Relaxed structures from a DFT study of HCOOH adsorbed on Ru(0001) precovered with 11.8 O per nm²

They can include metastable forms and reference structures, such as a clean host or a free molecule. Learned potentials proposed many of the starting structures, and made any amorphous part.

A slab (CH2O14Ru64), relaxed in rev-vdW-DF2 with the first 32 atoms held:
81
Lattice="10.8425 0 0 -5.4212 9.3898 0 0 0 25" pbc="T T F"
Ru 0 1.565 6
Ru 2.711 1.565 6
Ru 5.421 1.565 6
Ru 8.132 1.565 6
Ru -1.355 3.912 6
Ru 1.355 3.912 6
Ru 4.066 3.912 6
Ru 6.777 3.912 6
Ru -2.711 6.26 6
Ru 0 6.26 6
Ru 2.711 6.26 6
Ru 5.421 6.26 6
Ru -4.066 8.607 6
Ru -1.355 8.607 6
Ru 1.355 8.607 6
Ru 4.066 8.607 6
Ru 1.355 0.783 8.138
Ru 4.066 0.783 8.138
Ru 6.777 0.783 8.138
Ru 9.487 0.783 8.138
Ru 0 3.13 8.138
Ru 2.711 3.13 8.138
Ru 5.421 3.13 8.138
Ru 8.132 3.13 8.138
Ru -1.355 5.477 8.138
Ru 1.355 5.477 8.138
Ru 4.066 5.477 8.138
Ru 6.777 5.477 8.138
Ru -2.711 7.825 8.138
Ru 0 7.825 8.138
Ru 2.711 7.825 8.138
Ru 5.421 7.825 8.138
Ru -0.008 1.584 10.257
Ru 2.705 1.568 10.311
Ru 5.413 1.585 10.258
Ru 8.125 1.568 10.313
Ru -1.341 3.904 10.255
Ru 1.334 3.909 10.256
Ru 4.08 3.905 10.257
Ru 6.756 3.911 10.26
Ru -2.72 6.279 10.26
Ru -0.007 6.264 10.311
Ru 2.704 6.279 10.261
Ru 5.415 6.263 10.313
Ru -4.054 8.598 10.258
Ru -1.376 8.605 10.258
Ru 1.37 8.6 10.253
Ru 4.046 8.604 10.259
Ru 1.373 0.794 12.424
Ru 4.045 0.794 12.429
Ru 6.793 0.791 12.426
Ru 9.466 0.797 12.429
Ru 2.71 3.109 12.422
Ru 8.136 3.109 12.426
Ru -1.335 5.484 12.424
Ru 1.329 5.489 12.427
Ru 4.088 5.488 12.426
Ru 6.755 5.49 12.432
Ru 0.003 7.806 12.425
Ru 5.423 7.802 12.43
Ru -0.004 3.132 12.461
Ru 5.417 3.131 12.461
Ru -2.713 7.828 12.462
Ru 2.706 7.829 12.46
O 0.002 1.557 13.659
O 5.424 1.556 13.658
O -1.362 3.916 13.666
O 1.364 3.917 13.658
O 4.054 3.914 13.661
O 6.79 3.909 13.654
O -2.7 6.249 13.652
O 2.701 6.253 13.672
O -4.071 8.619 13.66
O -1.344 8.611 13.658
O 1.349 8.613 13.666
O 4.07 8.618 13.658
O 5.48 6.256 15.225
H 3.128 6.253 15.442
C 4.841 6.229 16.259
O 3.512 6.231 16.358
H 5.306 6.199 17.262

A slab (CH2O14Ru64), relaxed in rev-vdW-DF2 with the first 32 atoms held:
81
Lattice="10.8425 0 0 -5.4212 9.3898 0 0 0 25" pbc="T T F"
Ru 0 1.565 6
Ru 2.711 1.565 6
Ru 5.421 1.565 6
Ru 8.132 1.565 6
Ru -1.355 3.912 6
Ru 1.355 3.912 6
Ru 4.066 3.912 6
Ru 6.777 3.912 6
Ru -2.711 6.26 6
Ru 0 6.26 6
Ru 2.711 6.26 6
Ru 5.421 6.26 6
Ru -4.066 8.607 6
Ru -1.355 8.607 6
Ru 1.355 8.607 6
Ru 4.066 8.607 6
Ru 1.355 0.783 8.138
Ru 4.066 0.783 8.138
Ru 6.777 0.783 8.138
Ru 9.487 0.783 8.138
Ru 0 3.13 8.138
Ru 2.711 3.13 8.138
Ru 5.421 3.13 8.138
Ru 8.132 3.13 8.138
Ru -1.355 5.477 8.138
Ru 1.355 5.477 8.138
Ru 4.066 5.477 8.138
Ru 6.777 5.477 8.138
Ru -2.711 7.825 8.138
Ru 0 7.825 8.138
Ru 2.711 7.825 8.138
Ru 5.421 7.825 8.138
Ru 1.357 3.906 10.233
Ru 4.062 3.905 10.247
Ru 5.426 6.263 10.242
Ru -1.357 8.611 10.25
Ru 4.068 8.613 10.227
Ru -0.011 1.571 10.287
Ru 2.709 1.574 10.289
Ru 5.412 1.573 10.261
Ru 8.129 1.575 10.267
Ru -1.363 3.91 10.268
Ru 6.774 3.914 10.286
Ru -2.723 6.261 10.258
Ru -0.009 6.268 10.272
Ru 2.704 6.263 10.321
Ru -4.074 8.604 10.286
Ru 1.344 8.612 10.272
Ru 1.352 0.774 12.379
Ru 4.018 0.8 12.409
Ru 9.523 0.792 12.405
Ru 0.011 3.095 12.406
Ru 2.699 3.12 12.389
Ru 1.377 5.489 12.426
Ru 4.04 5.503 12.407
Ru 2.714 7.802 12.427
Ru 5.418 7.842 12.374
Ru -2.743 7.857 12.402
Ru 6.771 0.786 12.506
Ru 5.389 3.122 12.478
Ru 8.159 3.116 12.48
Ru -1.358 5.481 12.51
Ru 6.769 5.513 12.479
Ru 0.015 7.818 12.489
O 1.37 3.85 13.641
O 4.133 8.63 13.649
O 5.324 1.556 13.695
O 8.212 1.551 13.685
O -1.302 3.851 13.687
O 3.99 3.935 13.66
O 6.773 3.918 13.669
O 0.061 6.246 13.696
O 5.381 6.336 13.681
O -2.75 6.352 13.698
O 1.399 8.565 13.695
O -1.46 8.668 13.662
O 1.403 0.919 14.523
H 6.244 7.933 14.855
C 1.34 0.258 15.565
O -4.377 8.383 15.712
H 1.551 0.747 16.528

A slab (CH2O14Ru64), relaxed in rev-vdW-DF2 with the first 32 atoms held:
81
Lattice="10.8425 0 0 -5.4212 9.3898 0 0 0 25" pbc="T T F"
Ru 0 1.565 6
Ru 2.711 1.565 6
Ru 5.421 1.565 6
Ru 8.132 1.565 6
Ru -1.355 3.912 6
Ru 1.355 3.912 6
Ru 4.066 3.912 6
Ru 6.777 3.912 6
Ru -2.711 6.26 6
Ru 0 6.26 6
Ru 2.711 6.26 6
Ru 5.421 6.26 6
Ru -4.066 8.607 6
Ru -1.355 8.607 6
Ru 1.355 8.607 6
Ru 4.066 8.607 6
Ru 1.355 0.783 8.138
Ru 4.066 0.783 8.138
Ru 6.777 0.783 8.138
Ru 9.487 0.783 8.138
Ru 0 3.13 8.138
Ru 2.711 3.13 8.138
Ru 5.421 3.13 8.138
Ru 8.132 3.13 8.138
Ru -1.355 5.477 8.138
Ru 1.355 5.477 8.138
Ru 4.066 5.477 8.138
Ru 6.777 5.477 8.138
Ru -2.711 7.825 8.138
Ru 0 7.825 8.138
Ru 2.711 7.825 8.138
Ru 5.421 7.825 8.138
Ru -0.008 1.584 10.258
Ru 2.704 1.568 10.313
Ru 5.413 1.584 10.258
Ru 8.126 1.569 10.314
Ru -1.341 3.904 10.256
Ru 1.335 3.91 10.258
Ru 4.08 3.904 10.256
Ru 6.756 3.909 10.258
Ru -2.718 6.279 10.257
Ru -0.006 6.264 10.313
Ru 2.703 6.279 10.259
Ru 5.414 6.264 10.311
Ru -4.051 8.599 10.255
Ru -1.376 8.605 10.258
Ru 1.37 8.599 10.256
Ru 4.045 8.605 10.258
Ru 1.373 0.791 12.427
Ru 4.045 0.794 12.431
Ru 6.795 0.791 12.427
Ru 9.466 0.794 12.431
Ru 2.712 3.109 12.427
Ru 8.132 3.109 12.43
Ru -1.336 5.483 12.425
Ru 1.333 5.489 12.43
Ru 4.085 5.486 12.428
Ru 6.754 5.488 12.422
Ru 0.002 7.805 12.427
Ru 5.422 7.804 12.422
Ru -0.004 3.131 12.462
Ru 5.418 3.132 12.461
Ru -2.714 7.827 12.461
Ru 2.707 7.827 12.462
O 0.002 1.554 13.659
O 5.423 1.556 13.659
O -1.364 3.915 13.665
O 1.364 3.914 13.658
O 4.057 3.913 13.664
O 6.783 3.917 13.667
O -2.708 6.247 13.651
O 2.71 6.249 13.656
O -4.076 8.61 13.664
O -1.347 8.61 13.657
O 1.347 8.612 13.665
O 4.077 8.609 13.66
H 6.096 5.2 15.631
O 5.548 6.014 15.568
H 5.585 7.918 16.233
C 6.177 6.984 16.282
O -3.626 6.839 16.87

A slab (CH2O14Ru64), relaxed in rev-vdW-DF2 with the first 32 atoms held:
81
Lattice="10.8425 0 0 -5.4212 9.3898 0 0 0 25" pbc="T T F"
Ru 0 1.565 6
Ru 2.711 1.565 6
Ru 5.421 1.565 6
Ru 8.132 1.565 6
Ru -1.355 3.912 6
Ru 1.355 3.912 6
Ru 4.066 3.912 6
Ru 6.777 3.912 6
Ru -2.711 6.26 6
Ru 0 6.26 6
Ru 2.711 6.26 6
Ru 5.421 6.26 6
Ru -4.066 8.607 6
Ru -1.355 8.607 6
Ru 1.355 8.607 6
Ru 4.066 8.607 6
Ru 1.355 0.783 8.138
Ru 4.066 0.783 8.138
Ru 6.777 0.783 8.138
Ru 9.487 0.783 8.138
Ru 0 3.13 8.138
Ru 2.711 3.13 8.138
Ru 5.421 3.13 8.138
Ru 8.132 3.13 8.138
Ru -1.355 5.477 8.138
Ru 1.355 5.477 8.138
Ru 4.066 5.477 8.138
Ru 6.777 5.477 8.138
Ru -2.711 7.825 8.138
Ru 0 7.825 8.138
Ru 2.711 7.825 8.138
Ru 5.421 7.825 8.138
Ru -0.008 1.584 10.258
Ru 2.704 1.569 10.313
Ru 5.413 1.584 10.258
Ru 8.125 1.569 10.314
Ru -1.341 3.904 10.256
Ru 1.335 3.911 10.259
Ru 4.08 3.904 10.256
Ru 6.756 3.91 10.258
Ru -2.719 6.28 10.258
Ru -0.006 6.263 10.31
Ru 2.702 6.279 10.259
Ru 5.415 6.264 10.313
Ru -4.051 8.599 10.256
Ru -1.377 8.605 10.257
Ru 1.37 8.6 10.256
Ru 4.046 8.605 10.258
Ru 1.374 0.79 12.427
Ru 4.046 0.797 12.429
Ru 6.796 0.789 12.429
Ru 9.466 0.794 12.431
Ru 2.714 3.11 12.427
Ru 8.135 3.11 12.428
Ru -1.336 5.485 12.421
Ru 1.333 5.49 12.432
Ru 4.085 5.485 12.427
Ru 6.755 5.489 12.43
Ru 0.004 7.804 12.419
Ru 5.424 7.805 12.427
Ru -0.004 3.132 12.462
Ru 5.419 3.132 12.462
Ru -2.714 7.827 12.461
Ru 2.707 7.827 12.462
O 0.003 1.555 13.658
O 5.425 1.555 13.658
O -1.363 3.919 13.667
O 1.367 3.913 13.656
O 4.06 3.917 13.665
O 6.787 3.916 13.659
O -2.706 6.249 13.656
O 2.717 6.251 13.657
O -4.073 8.611 13.664
O -1.343 8.611 13.652
O 1.347 8.609 13.674
O 4.076 8.609 13.659
O 0.146 6.471 15.56
H 0.524 7.376 15.642
H -1.463 5.439 16.201
C -1.012 6.447 16.27
O -1.466 7.382 16.876

A slab (CH2O14Ru64), relaxed in rev-vdW-DF2 with the first 32 atoms held:
81
Lattice="10.8425 0 0 -5.4212 9.3898 0 0 0 25" pbc="T T F"
Ru 0 1.565 6
Ru 2.711 1.565 6
Ru 5.421 1.565 6
Ru 8.132 1.565 6
Ru -1.355 3.912 6
Ru 1.355 3.912 6
Ru 4.066 3.912 6
Ru 6.777 3.912 6
Ru -2.711 6.26 6
Ru 0 6.26 6
Ru 2.711 6.26 6
Ru 5.421 6.26 6
Ru -4.066 8.607 6
Ru -1.355 8.607 6
Ru 1.355 8.607 6
Ru 4.066 8.607 6
Ru 1.355 0.783 8.138
Ru 4.066 0.783 8.138
Ru 6.777 0.783 8.138
Ru 9.487 0.783 8.138
Ru 0 3.13 8.138
Ru 2.711 3.13 8.138
Ru 5.421 3.13 8.138
Ru 8.132 3.13 8.138
Ru -1.355 5.477 8.138
Ru 1.355 5.477 8.138
Ru 4.066 5.477 8.138
Ru 6.777 5.477 8.138
Ru -2.711 7.825 8.138
Ru 0 7.825 8.138
Ru 2.711 7.825 8.138
Ru 5.421 7.825 8.138
Ru -1.357 3.923 10.231
Ru 4.059 3.924 10.231
Ru -2.703 6.267 10.247
Ru 5.405 6.268 10.245
Ru 0.001 1.559 10.264
Ru 2.702 1.563 10.261
Ru 5.42 1.559 10.272
Ru 8.13 1.559 10.27
Ru 1.351 3.907 10.282
Ru 6.77 3.911 10.323
Ru -0.016 6.264 10.287
Ru 2.716 6.262 10.285
Ru -4.072 8.612 10.286
Ru -1.363 8.603 10.264
Ru 1.35 8.612 10.253
Ru 4.066 8.607 10.265
Ru 5.439 3.146 12.432
Ru 8.113 3.145 12.428
Ru 0.022 3.155 12.395
Ru 2.687 3.155 12.395
Ru 6.775 5.443 12.405
Ru -1.337 5.475 12.39
Ru 1.353 5.472 12.363
Ru 4.043 5.476 12.39
Ru 0.005 7.78 12.408
Ru 2.702 7.779 12.406
Ru 1.354 0.819 12.481
Ru 4.066 0.777 12.509
Ru 6.777 0.81 12.488
Ru 9.487 0.778 12.511
Ru -2.687 7.806 12.478
Ru 5.393 7.806 12.481
O -1.294 3.959 13.649
O 4.003 3.961 13.649
O 0.028 1.648 13.693
O 2.683 1.648 13.69
O 5.437 1.625 13.7
O 8.115 1.627 13.701
O -2.687 6.184 13.66
O 5.395 6.184 13.658
O -1.3 8.528 13.699
O 1.355 8.49 13.654
O 4.007 8.528 13.702
O -4.066 8.604 13.67
O 1.364 5.556 14.523
H 1.413 3.597 15.197
C 1.396 4.68 15.391
O 1.414 4.977 16.675
H 1.399 5.956 16.773
